Relaxed structures from a DFT study of these cases:
- an O vacancy with 2 N in place of 2 O beside it near the interface of amorphous SiO2 on amorphous InGaZnO4 (model 2)
- an O vacancy near the interface of amorphous SiO2 on amorphous InGaZnO4 (model 2)

They can include metastable forms and reference structures, such as a clean host or a free molecule. Learned potentials proposed many of the starting structures, and made any amorphous part.

A periodic cell (Ga20In20N2O147Si35Zn20, charge +3, net moment 1 μB), relaxed in HSE06:
244
Lattice="11 0 0 0 11 0 0 0 26.7144" pbc="T T T"
In 0.027 9.092 0.039
O 7.024 1.454 0.145
O 3.582 9.062 0.15
Zn 9.059 1.216 0.204
Zn 10.796 3.576 0.534
O 7.289 3.932 0.5
O 6.719 6.872 0.715
Zn 5.909 0.11 0.821
O 6.852 9.456 0.87
O 9.768 10.617 0.979
Ga 2.603 10.529 1.08
Zn 2.695 7.587 1.197
O 9.82 7.939 1.317
O 4.287 0.082 1.745
Zn 2.438 2.572 1.666
O 3.997 6.276 1.668
O 9.647 2.497 1.828
O 1.502 9.204 1.803
O 1.105 4.117 1.931
O 9.113 5.397 2.002
O 1.68 0.877 2.127
In 8.544 9.295 2.231
Zn 10.776 6.62 2.252
Zn 10.633 0.747 2.392
In 7.947 3.511 2.537
In 5.752 6.714 2.557
O 3.5 3.32 3.043
O 1.526 6.865 2.969
In 2.865 5.263 3.087
O 6.692 2.099 3.377
O 7.494 7.724 3.404
Ga 4.634 10.318 3.408
In 0.039 3.578 3.601
O 6.816 5.145 3.59
Ga 1.695 8.644 3.609
O 8.996 10.848 3.557
Ga 8.541 6.081 3.718
O 3.606 8.813 3.686
O 6.42 10.27 3.772
Zn 4.894 2.432 3.979
Zn 1.982 0.829 4.16
O 0.262 1.694 4.271
O 9.217 4.143 4.339
O 10.084 6.864 4.331
Ga 7.446 0.739 4.378
O 4.483 6.289 4.381
O 3.907 0.66 4.46
O 0.977 10.051 4.616
O 1.562 4.647 4.963
Zn 10.163 0.194 5.119
Zn 6.991 8.769 5.082
Ga 5.819 5.222 5.261
Ga 3.795 7.761 5.392
O 1.862 7.856 5.521
O 8.667 1.417 5.65
O 4.671 3.707 5.573
In 0.397 6.33 5.814
Ga 2.837 3.663 5.944
O 5.091 9.057 5.934
O 6.744 6.834 6.049
O 6.183 1.039 6.244
O 2.475 1.875 6.337
In 9.055 3.321 6.34
O 8.274 9.687 6.272
In 4.382 0.04 6.427
O 7.128 4.323 6.365
Ga 1.139 9.543 6.463
O 0.045 0.064 6.893
O 9.649 5.4 6.929
O 4.106 6.754 6.998
Zn 6.159 2.802 7.159
Ga 7.861 5.928 7.201
Zn 7.868 0.479 7.278
Ga 0.897 1.604 7.318
O 2.748 9.926 7.257
Zn 5.68 7.833 7.433
O 10.834 3.091 7.485
O 10.943 8.543 7.639
O 2.805 4.124 7.735
Ga 9.121 8.957 7.686
O 1.273 6.285 7.875
O 7.964 2.332 8.185
Ga 3.061 5.886 8.161
Zn 0.016 4.813 8.331
O 8.347 7.431 8.344
Zn 3.378 2.4 8.45
O 4.435 0.598 8.547
O 5.256 3.129 8.9
O 7.106 5.408 8.907
O 1.714 1.512 8.999
O 5.439 8.793 9.024
O 8.397 10.153 8.988
In 3.561 9.702 9.133
Ga 0.613 7.67 9.197
Ga 5.599 4.752 9.717
O 4.036 5.787 9.77
Ga 8.626 6.126 9.807
O 10.543 6.232 9.77
O 2.418 7.95 9.805
Ga 8.491 2.721 9.894
In 5.354 1.317 10.218
O 9.9 1.569 10.161
In 7.032 9.08 10.254
Zn 9.733 10.657 10.341
Ga 0.655 2 10.364
O 9.033 4.369 10.56
O 10.945 9.037 10.6
O 1.176 3.682 10.998
O 3.365 10.519 11.046
O 7.198 2.05 11.137
O 8.045 7.38 11.093
Ga 3.561 7.115 11.151
O 4.201 2.683 11.342
O 6.057 10.639 11.38
Zn 10.712 4.963 11.484
N 6.125 4.84 11.582
Ga 2.886 3.896 11.683
O 5.245 7.896 11.744
O 0.856 0.846 11.771
In 1.513 9.867 11.769
O 8.688 10.019 11.978
O 3.14 5.647 12.274
In 9.694 8.155 12.323
Zn 5.892 3.15 12.376
O 10.882 6.48 12.612
In 6.611 6.581 12.586
O 2.777 8.308 12.552
In 4.49 9.694 12.616
In 7.511 0.549 12.673
In 1.385 1.864 13.45
O 2.761 3.401 13.51
Zn 1.403 7.178 13.463
O 0.351 9.049 13.586
O 8.204 7.211 13.729
O 6.217 1.907 13.75
O 10.702 3.037 13.8
O 2.044 10.948 13.964
O 5.434 10.547 14.225
In 3.499 5.126 14.326
O 5.411 6.058 14.392
O 8.938 0.747 14.62
Si 1.083 9.937 14.759
Si 5.435 1.015 14.902
O 2.277 6.566 15.165
O 9.01 9.044 15.228
O 3.942 1.571 15.273
Si 8.373 7.56 15.298
Si 10.553 2.916 15.38
N 9.089 1.901 15.567
O 1.263 2.436 15.67
O 4.353 8.081 15.716
Si 9.409 10.505 15.712
O 10.994 10.686 15.697
Si 5.494 6.945 15.783
O 1.916 9.05 15.786
O 6.923 7.612 15.994
Si 2.859 2.411 16.15
O 9.32 6.523 16.057
Si 2.808 7.786 16.144
O 6.425 1.14 16.185
O 3.589 3.932 16.243
O 10.309 4.132 16.394
Si 7.917 1.345 16.781
O 5.099 5.924 16.949
O 8.575 10.873 17.034
Si 9.526 5.35 17.162
Si 4.537 4.532 17.51
O 2.835 1.84 17.614
O 8.09 4.82 17.675
O 2.731 7.484 17.699
O 5.783 3.594 17.854
O 7.965 2.249 18.081
O 10.355 5.961 18.373
O 0.555 0.742 18.509
Si 7.287 3.664 18.48
O 3.591 4.742 18.754
Si 1.836 1.702 18.873
O 1.306 3.155 19.318
Si 2.552 7.857 19.271
O 9.801 9.678 19.388
O 1.034 7.505 19.637
O 2.971 9.382 19.558
Si 10.755 10.963 19.705
Si 10.812 6.482 19.845
O 2.809 1.014 19.953
O 7.324 3.847 20.061
O 3.495 6.932 20.171
Si 3.764 5.359 20.261
O 9.841 1.06 20.476
O 9.685 7.361 20.6
Si 2.515 10.555 20.586
O 0.205 5.146 20.669
O 5.264 5.231 20.741
O 0.921 10.439 20.699
Si 1.252 3.916 20.757
Si 9.246 8.912 20.75
O 2.697 4.547 21.141
O 7.656 8.977 21.069
Si 6.513 4.435 21.349
O 0.917 2.751 21.809
Si 9.328 0.533 21.927
O 7.712 0.477 22
O 9.779 9.927 21.955
O 3.159 10.512 22.028
O 5.921 3.233 22.235
O 7.42 5.462 22.155
Si 7.182 9.95 22.307
O 5.594 9.825 22.354
Si 4.383 10.618 23.048
O 9.983 1.474 23.058
Si 0.415 2.222 23.236
O 4.892 1.106 23.372
O 9.662 4.995 23.352
O 8.843 7.393 23.358
Si 8.29 5.863 23.455
Si 5.342 2.626 23.596
O 7.779 9.667 23.794
O 1.377 1.198 24.051
O 4 3.38 24.159
O 0.478 3.479 24.23
O 0.985 6.008 24.256
Si 8.878 8.631 24.396
O 3.893 9.95 24.42
Si 10.807 4.914 24.457
O 6.491 2.795 24.735
O 7.541 5.579 24.824
O 3.247 7.365 24.802
O 10.291 9.189 24.85
Si 2.087 6.385 25.376
O 5.617 8.329 25.44
Si 4.036 8.665 25.37
Si 1.246 1.28 25.669
Si 3.508 3.543 25.683
O 8.204 8.068 25.798
O 2.791 4.97 25.894
O 10.238 4.954 25.997
O 10.841 1.862 26.218
O 2.436 2.371 26.235
Si 6.397 2.899 26.346
O 1.558 10.819 26.275
Si 6.772 8.216 26.528
O 1.33 7.157 26.581
O 4.798 3.195 26.651
In 8.369 5.742 26.692

A periodic cell (Ga20In20N2O147Si35Zn20, charge +4, net moment 2 μB), relaxed in HSE06:
244
Lattice="11 0 0 0 11 0 0 0 26.7144" pbc="T T T"
In 0.103 9.032 0.033
O 3.577 9.062 0.141
Zn 9.028 1.274 0.246
O 7.016 1.454 0.154
Zn 10.773 3.586 0.534
O 7.273 3.924 0.509
O 6.714 6.86 0.724
Zn 5.913 0.094 0.796
O 6.834 9.43 0.873
Ga 2.628 10.535 1.085
O 9.732 10.644 1.059
Zn 2.713 7.586 1.197
O 9.853 7.924 1.288
Zn 2.404 2.615 1.624
O 3.988 6.254 1.667
O 4.317 0.059 1.759
O 9.63 2.493 1.825
O 1.513 9.219 1.805
O 1.065 4.151 1.928
O 9.097 5.399 2.006
O 1.727 0.895 2.134
In 8.503 9.174 2.209
Zn 10.778 6.589 2.251
Zn 10.733 0.792 2.387
In 7.94 3.501 2.544
In 5.742 6.682 2.556
O 1.527 6.891 2.96
O 3.416 3.332 3.054
In 2.848 5.291 3.112
O 6.636 2.143 3.408
O 7.478 7.706 3.419
Ga 4.68 10.31 3.42
O 9.208 10.748 3.374
In 0.054 3.608 3.629
O 6.81 5.134 3.598
Ga 1.711 8.663 3.612
Ga 8.539 6.052 3.735
O 3.634 8.816 3.686
O 6.495 10.309 3.799
Zn 4.828 2.484 3.941
Zn 2.018 0.872 4.199
O 0.261 1.701 4.239
O 9.206 4.124 4.338
O 10.084 6.843 4.326
O 4.48 6.288 4.385
O 3.963 0.66 4.468
Ga 7.187 0.855 4.587
O 1.013 10.079 4.625
O 1.555 4.665 4.976
Zn 10.184 0.178 5.086
Zn 7.008 8.756 5.105
Ga 5.812 5.215 5.268
Ga 3.805 7.767 5.399
O 1.87 7.867 5.512
O 8.673 1.367 5.567
O 4.66 3.707 5.573
In 0.393 6.353 5.838
O 5.109 9.071 5.934
Ga 2.826 3.662 5.952
O 6.742 6.823 6.05
O 8.349 9.69 6.216
O 6.2 1.033 6.273
O 2.445 1.863 6.267
In 9.064 3.3 6.329
In 4.357 0.043 6.448
O 7.134 4.304 6.353
Ga 1.144 9.548 6.468
O 0.035 0.069 6.885
O 9.649 5.391 6.92
O 4.109 6.762 7.002
Zn 6.175 2.819 7.201
Ga 7.865 5.915 7.199
Zn 7.957 0.459 7.321
Ga 0.907 1.601 7.314
O 2.746 9.924 7.272
O 10.845 3.091 7.449
Zn 5.686 7.827 7.447
O 10.957 8.523 7.619
O 2.82 4.114 7.739
Ga 9.137 8.936 7.664
O 1.279 6.272 7.873
O 8.001 2.319 8.148
Ga 3.067 5.886 8.169
Zn 0.007 4.807 8.335
O 8.342 7.429 8.325
O 4.436 0.611 8.539
Zn 3.394 2.432 8.52
O 5.28 3.123 8.915
O 7.114 5.395 8.899
O 8.412 10.151 8.95
O 1.726 1.527 8.988
O 5.467 8.825 9.013
In 3.572 9.693 9.147
Ga 0.624 7.669 9.204
Ga 5.611 4.751 9.733
O 4.05 5.782 9.768
Ga 8.63 6.123 9.802
O 10.541 6.236 9.757
O 2.439 7.931 9.786
Ga 8.499 2.706 9.884
O 9.915 1.556 10.116
In 5.338 1.286 10.248
In 7.049 9.086 10.27
Zn 9.753 10.646 10.322
Ga 0.661 2.003 10.361
O 9.05 4.355 10.529
O 10.967 9.04 10.583
O 1.179 3.692 10.971
O 3.38 10.527 11.047
O 7.205 2.036 11.117
O 8.05 7.372 11.085
Ga 3.565 7.11 11.157
O 4.197 2.696 11.316
O 6.06 10.632 11.396
Zn 10.713 4.957 11.484
N 6.143 4.837 11.588
Ga 2.878 3.902 11.686
O 5.251 7.895 11.737
O 0.859 0.856 11.768
In 1.518 9.88 11.78
O 8.681 10.01 11.937
O 3.142 5.647 12.276
In 9.697 8.151 12.324
Zn 5.892 3.147 12.373
O 2.776 8.309 12.54
O 10.89 6.48 12.594
In 6.611 6.582 12.598
In 4.489 9.682 12.633
In 7.522 0.546 12.68
In 1.39 1.858 13.463
O 2.764 3.397 13.501
Zn 1.405 7.172 13.465
O 0.344 9.045 13.575
O 6.205 1.896 13.734
O 8.209 7.221 13.724
O 10.705 3.039 13.788
O 2.043 10.93 13.944
O 5.432 10.54 14.234
In 3.499 5.118 14.337
O 5.408 6.061 14.387
O 8.931 0.752 14.608
Si 1.076 9.93 14.753
Si 5.428 1.013 14.903
O 2.274 6.562 15.162
O 9.007 9.054 15.22
O 3.932 1.567 15.27
Si 8.372 7.569 15.298
Si 10.547 2.923 15.369
N 9.08 1.91 15.552
O 1.262 2.437 15.662
O 4.344 8.082 15.706
Si 9.405 10.515 15.707
O 10.992 10.699 15.678
Si 5.489 6.949 15.78
O 1.9 9.04 15.781
O 6.918 7.618 15.983
O 9.321 6.533 16.054
Si 2.803 7.783 16.144
O 6.423 1.153 16.179
Si 2.855 2.408 16.157
O 3.587 3.927 16.246
O 10.305 4.14 16.381
Si 7.913 1.356 16.778
O 5.09 5.925 16.941
O 8.575 10.886 17.028
Si 9.524 5.357 17.158
Si 4.535 4.535 17.513
O 2.825 1.836 17.619
O 8.086 4.83 17.664
O 2.729 7.486 17.698
O 5.782 3.601 17.858
O 7.967 2.261 18.076
O 10.352 5.959 18.373
O 0.545 0.739 18.513
Si 7.289 3.676 18.478
O 3.587 4.744 18.756
Si 1.826 1.699 18.879
O 1.298 3.152 19.326
Si 2.546 7.857 19.271
O 9.789 9.676 19.397
O 1.027 7.507 19.634
O 2.964 9.382 19.56
Si 10.746 10.961 19.709
Si 10.809 6.481 19.845
O 2.799 1.013 19.96
O 7.331 3.868 20.059
O 3.487 6.933 20.174
Si 3.759 5.361 20.263
O 9.832 1.056 20.484
O 9.683 7.357 20.609
Si 2.504 10.552 20.588
O 0.202 5.147 20.673
O 5.259 5.236 20.745
O 0.911 10.436 20.705
Si 1.249 3.918 20.761
Si 9.242 8.906 20.758
O 2.695 4.545 21.145
O 7.651 8.962 21.084
Si 6.52 4.457 21.345
O 0.911 2.761 21.824
Si 9.318 0.527 21.932
O 7.702 0.468 22.012
O 9.769 9.921 21.97
O 3.146 10.51 22.034
O 7.422 5.496 22.148
O 5.943 3.253 22.243
Si 7.173 9.941 22.311
O 5.584 9.816 22.358
Si 4.378 10.624 23.039
O 9.97 1.471 23.065
Si 0.4 2.217 23.239
O 4.894 1.112 23.355
O 9.65 4.979 23.354
O 8.89 7.393 23.395
Si 8.293 5.873 23.452
Si 5.346 2.63 23.584
O 7.758 9.653 23.806
O 1.356 1.185 24.06
O 3.998 3.376 24.154
O 0.46 3.461 24.257
O 0.973 6 24.257
Si 8.87 8.644 24.417
O 3.897 9.969 24.427
Si 10.796 4.904 24.456
O 6.482 2.791 24.741
O 7.527 5.587 24.815
O 3.231 7.374 24.785
O 10.255 9.257 24.912
Si 2.089 6.378 25.36
O 5.602 8.309 25.434
Si 4.026 8.67 25.355
Si 1.228 1.27 25.672
Si 3.501 3.538 25.671
O 8.194 8.059 25.812
O 2.791 4.969 25.888
O 10.228 4.958 25.999
O 2.417 2.373 26.233
O 10.826 1.838 26.255
Si 6.38 2.897 26.347
O 1.544 10.813 26.298
Si 6.753 8.193 26.519
O 1.343 7.154 26.576
O 4.781 3.185 26.655
In 8.354 5.724 26.679
